Relaxed crystal structures

AgGaTe2 (I-42d), relaxed in PBE:
{"group": "I-42d", "cell": {"a": 6.408, "c": 12.323}, "sites": [["Ag", "4a", 0, 0, 0], ["Ga", "4b", 0, 0, 0.5], ["Te", "8d", 0.2665, 0.25, 0.125]]}

AgSbTe2 (R-3m), relaxed in PBE:
{"group": "R-3m", "cell": {"a": 4.361, "c": 20.887}, "sites": [["Ag", "3a", 0, 0, 0], ["Sb", "3b", 0, 0, 0.5], ["Te", "6c", 0, 0, 0.2542]]}

GaGeTe (R-3m), relaxed in PBE:
{"group": "R-3m", "cell": {"a": 4.119, "c": 37.585}, "sites": [["Ga", "6c", 0, 0, 0.2568], ["Ge", "6c", 0, 0, 0.3226], ["Te", "6c", 0, 0, 0.1103]]}

Ge2TeSe (R3m), relaxed in PBE:
{"group": "R3m", "cell": {"a": 4.103, "c": 21.407}, "sites": [["Ge", "3a", 0, 0, 0], ["Ge", "3a", 0, 0, 0.5093], ["Te", "3a", 0, 0, 0.7386], ["Se", "3a", 0, 0, 0.236]]}

Ge2TeS (R3m), relaxed in PBE:
{"group": "R3m", "cell": {"a": 4.026, "c": 21.011}, "sites": [["Ge", "3a", 0, 0, 0], ["Ge", "3a", 0, 0, 0.5155], ["Te", "3a", 0, 0, 0.7417], ["S", "3a", 0, 0, 0.2375]]}

Ag5Te2S (Fmmm), relaxed in PBE:
{"group": "Fmmm", "cell": {"a": 6.425, "b": 15.094, "c": 15.757}, "sites": [["Ag", "4a", 0, 0, 0], ["Ag", "4b", 0, 0, 0.5], ["Ag", "32p", 0.2495, 0.1257, 0.1046], ["Te", "8f", 0.25, 0.25, 0.25], ["Te", "8i", 0, 0, 0.3199], ["S", "8h", 0, 0.1902, 0]]}

Ag12Te5S2 (P6/mmm), relaxed in PBE:
{"group": "P6/mmm", "cell": {"a": 8.811, "c": 6.547}, "sites": [["Ag", "12o", 0.194, 0.388, 0.2686], ["Te", "3f", 0.5, 0, 0], ["Te", "2e", 0, 0, 0.2437], ["S", "2d", "1/3", "2/3", 0.5]]}

Ag12Te5S2 (P-3m1), relaxed in PBE:
{"group": "P-3m1", "cell": {"a": 8.892, "c": 6.48}, "sites": [["Ag", "6i", 0.151, 0.302, 0.324], ["Ag", "6i", 0.2159, 0.4318, 0.7375], ["Te", "3e", 0.5, 0, 0], ["Te", "2d", "1/3", "2/3", 0.3883], ["S", "2c", 0, 0, 0.1706]]}

Ag12Te5S2 (P1), relaxed in PBE:
{"group": "P1", "cell": {"a": 8.514, "b": 8.378, "c": 7.199, "alpha": 89.67, "beta": 90, "gamma": 119.45}, "sites": [["Te", "1a", 0.12, 0.005, 0.645], ["Te", "1a", 1.1243, 0.0146, 0.1156], ["Te", "1a", 0.638, 0.0206, -0.111], ["Te", "1a", 0.0984, 0.491, 0.9384], ["Te", "1a", 0.6284, 0.5225, -0.0742], ["S", "1a", 0.4227, 0.6614, 0.407], ["S", "1a", 0.7811, 0.3565, 0.4018], ["Ag", "1a", 0.2803, 0.3204, 0.3471], ["Ag", "1a", 0.6937, 0.8035, 0.1791], ["Ag", "1a", 0.3257, 0.8093, 0.1391], ["Ag", "1a", 0.9552, 0.6915, 0.3114], ["Ag", "1a", 0.5206, 0.2082, 0.1531], ["Ag", "1a", 0.9127, 0.196, 0.2], ["Ag", "1a", 0.3206, 0.4169, 0.727], ["Ag", "1a", 0.7176, 0.7955, 0.5991], ["Ag", "1a", 0.3161, 0.7947, 0.6793], ["Ag", "1a", 0.9141, 0.5946, 0.6951], ["Ag", "1a", 0.5079, 0.215, 0.6237], ["Ag", "1a", 0.939, 0.2238, 0.6131]]}

Ge4Te2SeS (R3m), relaxed in PBE:
{"group": "R3m", "cell": {"a": 4.065, "c": 42.345}, "sites": [["Ge", "3a", 0, 0, 0], ["Te", "3a", 0, 0, 0.3701], ["Ge", "3a", 0, 0, 0.7561], ["S", "3a", 0, 0, 0.1164], ["Ge", "3a", 0, 0, 0.4969], ["Te", "3a", 0, 0, 0.867], ["Ge", "3a", 0, 0, 0.2532], ["Se", "3a", 0, 0, 0.6174]]}

GeAs2Te4 (R-3m), relaxed in PBE:
{"group": "R-3m", "cell": {"a": 4.134, "c": 41.236}, "sites": [["Ge", "3a", 0, 0, 0], ["As", "6c", 0, 0, 0.4217], ["Te", "6c", 0, 0, 0.2903], ["Te", "6c", 0, 0, 0.1261]]}

Ge2TeS (Cm), relaxed in PBE:
{"group": "Cm", "cell": {"a": 7.538, "b": 4.035, "c": 6.895, "beta": 108.62}, "sites": [["Ge", "2a", 0, 0, 0], ["Ge", "2a", 0.01, 0.5, 0.55], ["S", "2a", 0.185, 0, 0.7582], ["Te", "2a", 0.2066, 0.5, 0.2637]]}

Ge2TeS (Pc), relaxed in PBE:
{"group": "Pc", "cell": {"a": 4.253, "b": 8.009, "c": 6.979, "beta": 121.83}, "sites": [["Ge", "2a", 0, 0.1108, 0], ["Ge", "2a", -0.0124, 0.3547, 0.458], ["S", "2a", 0.3471, 0.1238, 0.4204], ["Te", "2a", 0.3932, 0.3708, 0.9404]]}

Ge2TeS (Pmc21), relaxed in PBE:
{"group": "Pmc2_1", "cell": {"a": 3.943, "b": 4.636, "c": 11.387}, "sites": [["Ge", "2a", 0, 0.918, 0.125], ["S", "2b", 0.5, 0.2468, 0.1566], ["Te", "2a", 0, 0.7414, 0.3647], ["Ge", "2b", 0.5, 0.3221, 0.3659]]}
